Relaxed crystal structures

Na2BC3N3 (P-62m), relaxed in r2SCAN:
{"group": "P-62m", "cell": {"a": 6.422, "c": 3.524}, "sites": [["B", "1a", 0, 0, 0], ["Na", "2d", "1/3", "2/3", 0.5], ["C", "3f", 0.2319, 0, 0], ["N", "3f", 0.4159, 0, 0]]}

Ba2BC2N2(CN) (R3m), relaxed in r2SCAN:
{"group": "R3m", "cell": {"a": 5.081, "c": 22.526}, "sites": [["B", "3a", 0, 0, 0], ["C", "3a", 0, 0, 0.0626], ["C", "3a", 0, 0, 0.9378], ["N", "3a", 0, 0, 0.1164], ["N", "3a", 0, 0, 0.8835], ["Ba", "3a", 0, 0, 0.2382], ["Ba", "3a", 0, 0, 0.7634], ["N", "3a", 0, 0, 0.4678], ["C", "3a", 0, 0, 0.5198]]}

Sr2BC2N2(CN) (P-1), relaxed in r2SCAN:
{"group": "P-1", "cell": {"a": 8.186, "b": 5.322, "c": 7.412, "alpha": 97.45, "beta": 110.53, "gamma": 94.64}, "sites": [["B", "2i", 0.2372, 0.328, 0.0115], ["C", "2i", 0.2783, 0.1831, 0.1681], ["C", "2i", 0.1576, 0.2778, 0.8033], ["N", "2i", 0.3104, 0.0932, 0.3169], ["N", "2i", 0.0973, 0.2613, 0.6274], ["Sr", "2i", 0.473, 0.2544, 0.7047], ["Sr", "2i", -0.0116, 0.254, 0.2638], ["N", "2i", 0.6854, 0.217, 0.3148], ["C", "2i", 0.6836, 0.3315, 0.4596]]}

Ba2BC2N2(CN) (P21/m), relaxed in r2SCAN:
{"group": "P2_1/m", "cell": {"a": 8.054, "b": 5.085, "c": 8.803, "beta": 111.36}, "sites": [["Ba", "2e", 0.2116, 0.25, 0.4908], ["Ba", "2e", 0.7863, 0.25, 0.016], ["B", "2e", 0.4988, 0.25, 0.2458], ["C", "2e", 0.3114, 0.25, 0.1901], ["C", "2e", 0.686, 0.25, 0.3154], ["C", "2e", 0.9468, 0.25, 0.7353], ["N", "2e", 0.1029, 0.25, 0.7858], ["N", "2e", 0.1493, 0.25, 0.1395], ["N", "2e", 0.8484, 0.25, 0.3732]]}

Sr2BC2N2(CN) (Cm), relaxed in PBEsol:
{"group": "Cm", "cell": {"a": 8.344, "b": 4.901, "c": 7.678, "beta": 111.09}, "sites": [["B", "2a", 0.063, 0, 0], ["C", "2a", 0.0717, 0, 0.1895], ["C", "2a", 0.9379, 0, 0.8154], ["N", "2a", 0.1012, 0, 0.3562], ["N", "2a", 0.8487, 0, 0.6493], ["Sr", "2a", 0.2319, 0, 0.7085], ["Sr", "2a", 0.7523, 0, 0.2971], ["N", "2a", 0.4716, 0, 0.3855], ["C", "2a", 0.4639, 0, 0.5357]]}

Ba2BC2N2(CN) (R3m), relaxed in PBEsol:
{"group": "R3m", "cell": {"a": 4.997, "c": 22.416}, "sites": [["Ba", "3a", 0, 0, 0], ["Ba", "3a", 0, 0, 0.4742], ["B", "3a", 0, 0, 0.2363], ["C", "3a", 0, 0, 0.1736], ["C", "3a", 0, 0, 0.2993], ["C", "3a", 0, 0, 0.7569], ["N", "3a", 0, 0, 0.1188], ["N", "3a", 0, 0, 0.3538], ["N", "3a", 0, 0, 0.7043]]}

LaBC2N2 (R-3m), relaxed in r2SCAN:
{"group": "R-3m", "cell": {"a": 4.154, "c": 21.241}, "sites": [["B", "3a", 0, 0, 0], ["La", "3b", 0, 0, 0.5], ["C", "6c", 0, 0, 0.0649], ["N", "6c", 0, 0, 0.1238]]}

Sr2BC2N2(CN) (Cmc21), relaxed in r2SCAN:
{"group": "Cmc2_1", "cell": {"a": 4.885, "b": 8.392, "c": 14.663}, "sites": [["B", "4a", 0, 0.4089, 0.25], ["C", "4a", 0, 0.3546, 0.3424], ["C", "4a", 0, 0.3499, 0.1593], ["N", "4a", 0, 0.3304, 0.4237], ["N", "4a", 0, 0.3216, 0.0776], ["Sr", "4a", 0, 0.679, 0.4026], ["Sr", "4a", 0, 0.6757, 0.1018], ["N", "4a", 0, -0.0037, 0.4501], ["C", "4a", 0, 0.01, 0.5294]]}

Ba2BC2N2(CN) (P-1), relaxed in r2SCAN:
{"group": "P-1", "cell": {"a": 4.576, "b": 4.587, "c": 16.048, "alpha": 93.68, "beta": 91.02, "gamma": 119.9}, "sites": [["Ba", "2i", 0.1481, 0.2887, 0.122], ["Ba", "2i", 0.1679, 0.3605, 0.3772], ["B", "2i", 0.4909, 0.9904, 0.2496], ["C", "2i", 0.1761, 0.3437, 0.7504], ["C", "2i", 0.4626, 0.9109, 0.5304], ["C", "2i", 0.4551, 0.906, 0.0295], ["N", "2i", 0.1438, 0.9256, 0.25], ["N", "2i", 0.2282, 0.6649, 0.7548], ["N", "2i", 0.4445, 0.2908, 0.7464]]}

Ba2BC2N2(CN) (R3m), relaxed in r2SCAN:
{"group": "R3m", "cell": {"a": 5.094, "c": 23.148}, "sites": [["C", "3a", 0, 0, 0.9952], ["B", "3a", 0, 0, 0.0567], ["C", "3a", 0, 0, 0.9397], ["N", "3a", 0, 0, 0.1128], ["N", "3a", 0, 0, 0.8866], ["Ba", "3a", 0, 0, 0.2308], ["Ba", "3a", 0, 0, 0.7717], ["N", "3a", 0, 0, 0.4792], ["C", "3a", 0, 0, 0.5297]]}

Ba2BC2N2(CN) (P21/m), relaxed in r2SCAN:
{"group": "P2_1/m", "cell": {"a": 8.298, "b": 4.717, "c": 9.361, "beta": 110.23}, "sites": [["Ba", "2e", 0.2034, 0.25, 0.1687], ["Ba", "2e", 0.2704, 0.25, 0.7007], ["B", "2e", 0.8328, 0.25, 0.5752], ["C", "2e", 0.6283, 0.25, 0.9604], ["C", "2e", 0.6639, 0.25, 0.4643], ["C", "2e", 0.9285, 0.25, 0.7323], ["N", "2e", 0.0193, 0.25, 0.8667], ["N", "2e", 0.5356, 0.25, 0.3526], ["N", "2e", 0.7077, 0.25, 0.0907]]}
